Relaxed structures: Cmc21 SrBi2Ta2O9(100) on Cmcm AgCuS(010)

2 cells of SrBi2Ta2O9(100) on 2 of AgCuS(010), with [011] along [100]; the film is strained by +3.8% and +0.7% in the plane and −1.1% along its normal. The learned potential PET-MAD placed the film on the substrate, for up to three pairs of terminations. DFT then relaxed up to 6 Å on each side of the interface, with the rest of the substrate held and the rest of the film rigid, and the same atoms of each slab alone.

The interface (28 Ag, 16 Bi, 28 Cu, 72 O, 28 S, 8 Sr and 16 Ta atoms), relaxed in r2SCAN+rVV10:
196
Lattice="7.8679 0 0 0 8.1124 0 0 0 61.44" pbc="T T F"
S 0.013 6.081 6.646
S 3.947 6.081 6.646
Cu 1.98 6.078 7.703
Cu 5.914 6.078 7.703
Ag 0.013 4.114 8.066
Ag 3.947 4.114 8.066
Ag 0.008 8.044 8.07
Ag 3.942 8.044 8.07
Cu 1.973 2.011 8.597
Cu 5.907 2.011 8.597
S 0.005 2.028 9.352
S 3.939 2.028 9.352
S 1.974 6.084 10.047
S 5.908 6.084 10.047
Cu 0.008 6.078 11.127
Cu 3.942 6.078 11.127
Ag 1.974 4.082 11.449
Ag 5.908 4.082 11.449
Ag 1.966 8.078 11.463
Ag 5.9 8.078 11.463
Cu 3.933 2.024 11.675
Cu 7.867 2.024 11.675
S 1.967 2.028 12.768
S 5.901 2.028 12.768
S 0 6.084 13.405
S 3.934 6.084 13.405
Cu 1.967 6.084 14.49
Cu 5.901 6.084 14.49
Ag 0 0 14.766
Ag 3.934 0 14.766
Ag 0 4.056 14.766
Ag 3.934 4.056 14.766
Cu 1.967 2.028 15.042
Cu 5.901 2.028 15.042
S 0 2.028 16.127
S 3.934 2.028 16.127
S 1.967 6.084 16.764
S 5.901 6.084 16.764
Cu 0 6.084 17.849
Cu 3.934 6.084 17.849
Ag 1.967 0 18.125
Ag 5.901 0 18.125
Ag 1.967 4.056 18.125
Ag 5.901 4.056 18.125
Cu 0 2.028 18.401
Cu 3.934 2.028 18.401
S 1.967 2.028 19.486
S 5.901 2.028 19.486
S 0 6.084 20.123
S 3.934 6.084 20.123
Cu 1.967 6.084 21.208
Cu 5.901 6.084 21.208
Ag 0 0 21.484
Ag 3.934 0 21.484
Ag 0 4.056 21.484
Ag 3.934 4.056 21.484
Cu 1.967 2.028 21.76
Cu 5.901 2.028 21.76
S 0 2.028 22.845
S 3.934 2.028 22.845
S 1.967 6.084 23.482
S 5.901 6.084 23.482
Ag 1.895 0.271 24.231
Cu 7.85 5.977 24.632
Cu 3.895 6.312 24.622
Ag 5.55 4.098 24.819
Ag 5.958 0.005 24.997
Cu 3.873 1.992 25.094
Cu 7.718 2.106 25.202
Ag 2.209 4.241 25.217
S 1.898 1.937 26.163
S 5.747 2.193 26.333
Ag 0.444 7.87 26.604
S 3.981 6.878 26.809
S 0.184 5.321 26.876
Cu 5.946 5.894 26.855
Ag 3.536 4.785 27.836
Ag 5.799 0.033 28.113
Ag 7.834 3.223 28.282
Cu 1.815 1.433 28.439
Cu 5.25 2.702 28.481
Cu 1.111 6.238 28.704
S 0.217 0.202 29.316
S 3.166 2.933 29.332
O 2.707 6.272 30.031
O 4.924 0.117 30.248
O 6.298 2.805 30.227
O 0.543 4.632 30.17
Bi 3.047 8.071 31.103
Bi 2.34 4.639 31.315
Bi 6.419 1.052 31.415
Bi 6.803 4.502 31.466
O 4.671 2.153 32.494
O 0.055 2.976 32.502
O 0.668 6.088 32.52
O 3.979 6.676 32.488
O 0.361 0.446 34.265
O 2.368 2.403 34.269
Ta 4.377 2.539 34.286
O 4.304 4.475 34.327
O 6.314 6.443 34.283
Ta 0.456 6.617 34.297
Ta 4.367 6.604 34.331
Ta 0.434 2.587 34.359
O 4.402 0.402 34.662
O 6.316 2.504 34.728
O 2.37 6.581 34.741
O 0.477 4.47 34.75
Sr 2.419 0.537 36.362
Sr 6.387 0.516 36.362
O 0.556 2.264 36.362
O 4.128 2.568 36.361
Sr 2.453 4.572 36.362
Sr 6.353 4.593 36.362
O 4.489 6.321 36.362
O 0.194 6.624 36.361
O 6.303 2.531 38.025
O 2.369 6.588 38.025
O 4.413 0.413 38.07
O 0.479 4.469 38.07
O 0.325 0.421 38.407
O 2.378 2.364 38.434
Ta 0.445 2.573 38.41
Ta 4.386 2.56 38.42
O 4.259 4.477 38.407
O 6.312 6.42 38.434
Ta 0.452 6.616 38.42
Ta 4.379 6.629 38.41
O 4.559 2.163 40.252
O 0.102 2.623 40.253
O 0.625 6.219 40.252
O 4.036 6.68 40.253
Bi 6.539 0.987 41.234
Bi 2.605 5.043 41.234
Bi 2.86 0.683 41.275
Bi 6.794 4.739 41.275
O 2.635 2.565 42.439
O 6.569 6.621 42.439
O 4.611 0.536 42.519
O 0.548 0.71 42.452
O 6.445 2.733 42.504
O 0.677 4.592 42.519
O 4.482 4.766 42.452
O 2.511 6.789 42.504
Bi 0.884 2.708 43.687
Bi 4.564 3.015 43.724
Bi 4.818 6.764 43.687
Bi 0.63 7.071 43.724
O 6.525 0.138 44.706
O 2.066 0.599 44.708
O 2.591 4.194 44.706
O 6 4.655 44.708
O 4.345 0.342 46.527
Ta 6.353 0.533 46.538
O 0.411 4.398 46.527
Ta 2.419 4.589 46.538
Ta 2.412 0.545 46.55
O 6.23 2.451 46.551
Ta 6.346 4.601 46.55
O 2.296 6.507 46.551
O 0.402 0.501 46.935
O 2.443 2.443 46.888
O 4.336 4.557 46.935
O 6.377 6.499 46.888
O 2.523 0.236 48.598
O 6.095 0.54 48.598
Sr 4.42 2.544 48.598
Sr 0.452 2.565 48.599
O 6.457 4.293 48.598
O 2.161 4.596 48.598
Sr 0.486 6.601 48.598
Sr 4.386 6.621 48.599
O 0.404 0.484 50.183
O 2.435 2.435 50.226
O 4.338 4.54 50.183
O 6.369 6.492 50.226
Ta 6.349 0.522 50.636
Ta 2.387 0.552 50.628
Ta 2.415 4.579 50.636
Ta 6.321 4.609 50.628
O 4.341 0.364 50.703
O 6.262 2.447 50.663
O 0.407 4.42 50.703
O 2.328 6.503 50.663
O 6.706 0.026 52.422
O 1.94 0.824 52.444
O 2.772 4.082 52.422
O 5.874 4.88 52.444
Bi 0.919 2.307 53.684
Bi 4.203 3.083 53.726
Bi 4.853 6.363 53.684
Bi 0.269 7.139 53.726
O 0.242 0.742 54.827
O 2.613 2.367 54.809
O 4.176 4.798 54.827
O 6.547 6.423 54.809

The strained slab of Cmc21 SrBi2Ta2O9(100) alone (16 Bi, 72 O, 8 Sr and 16 Ta atoms), relaxed in r2SCAN+rVV10:
112
Lattice="7.8679 0 0 0 8.1124 0 0 0 38.4" pbc="T T F"
O 4.524 0.396 6.873
O 6.139 2.773 6.855
O 0.589 4.453 6.873
O 2.205 6.829 6.854
Bi 2.837 0.296 7.993
Bi 6.13 1.064 7.953
Bi 6.771 4.353 7.994
Bi 2.196 5.12 7.953
O 7.809 2.882 9.239
O 3.875 6.938 9.239
O 4.709 2.082 9.261
O 0.775 6.138 9.261
O 0.332 0.456 11.011
O 2.35 2.421 10.976
Ta 4.353 2.582 11.044
O 4.266 4.512 11.011
O 6.285 6.477 10.976
Ta 0.419 6.638 11.044
Ta 0.394 2.609 11.054
Ta 4.327 6.666 11.054
O 4.382 0.44 11.453
O 6.279 2.551 11.499
O 0.448 4.496 11.453
O 2.345 6.607 11.498
Sr 6.361 0.548 13.083
Sr 2.392 0.569 13.084
O 0.529 2.296 13.083
O 4.101 2.6 13.083
Sr 2.427 4.604 13.083
Sr 6.326 4.625 13.084
O 4.463 6.352 13.083
O 0.168 6.656 13.083
O 6.277 2.563 14.747
O 2.342 6.619 14.747
O 4.386 0.445 14.792
O 0.452 4.501 14.792
O 0.299 0.453 15.128
Ta 0.418 2.605 15.132
Ta 4.359 2.592 15.142
O 4.232 4.509 15.128
Ta 0.425 6.648 15.142
Ta 4.352 6.661 15.132
O 2.351 2.396 15.156
O 6.285 6.452 15.156
O 4.533 2.195 16.974
O 0.075 2.655 16.975
O 0.599 6.251 16.974
O 4.009 6.711 16.975
Bi 2.834 0.715 17.996
Bi 6.513 1.018 17.956
Bi 6.768 4.771 17.996
Bi 2.579 5.075 17.956
O 4.584 0.568 19.241
O 0.521 0.742 19.174
O 2.609 2.596 19.16
O 6.419 2.765 19.226
O 0.65 4.624 19.241
O 4.455 4.798 19.174
O 6.543 6.653 19.16
O 2.485 6.821 19.226
Bi 0.858 2.74 20.409
Bi 4.538 3.047 20.445
Bi 4.792 6.796 20.409
Bi 0.604 7.103 20.445
O 6.498 0.169 21.427
O 2.039 0.631 21.43
O 2.564 4.226 21.427
O 5.973 4.687 21.43
O 4.318 0.374 23.248
O 0.384 4.43 23.248
Ta 2.386 0.577 23.272
Ta 6.327 0.565 23.259
O 6.203 2.483 23.273
Ta 2.393 4.621 23.259
Ta 6.32 4.633 23.272
O 2.269 6.539 23.273
O 2.417 2.474 23.609
O 6.35 6.531 23.609
O 0.375 0.533 23.657
O 4.309 4.589 23.657
O 2.496 0.268 25.32
O 6.069 0.572 25.319
Sr 0.425 2.597 25.32
Sr 4.394 2.576 25.32
O 6.43 4.324 25.32
O 2.135 4.628 25.319
Sr 0.46 6.632 25.32
Sr 4.359 6.653 25.32
O 0.378 0.515 26.905
O 2.409 2.467 26.948
O 4.312 4.572 26.905
O 6.343 6.523 26.948
Ta 2.361 0.584 27.35
Ta 6.295 4.64 27.35
O 4.315 0.396 27.425
Ta 6.322 0.554 27.358
O 6.236 2.479 27.385
O 0.381 4.452 27.425
Ta 2.388 4.61 27.358
O 2.302 6.535 27.385
O 6.679 0.058 29.144
O 2.745 4.114 29.144
O 1.913 0.856 29.165
O 5.847 4.912 29.165
Bi 0.892 2.339 30.406
Bi 4.177 3.114 30.448
Bi 4.826 6.395 30.406
Bi 0.243 7.171 30.448
O 0.216 0.774 31.549
O 2.587 2.398 31.53
O 4.15 4.83 31.549
O 6.52 6.455 31.53
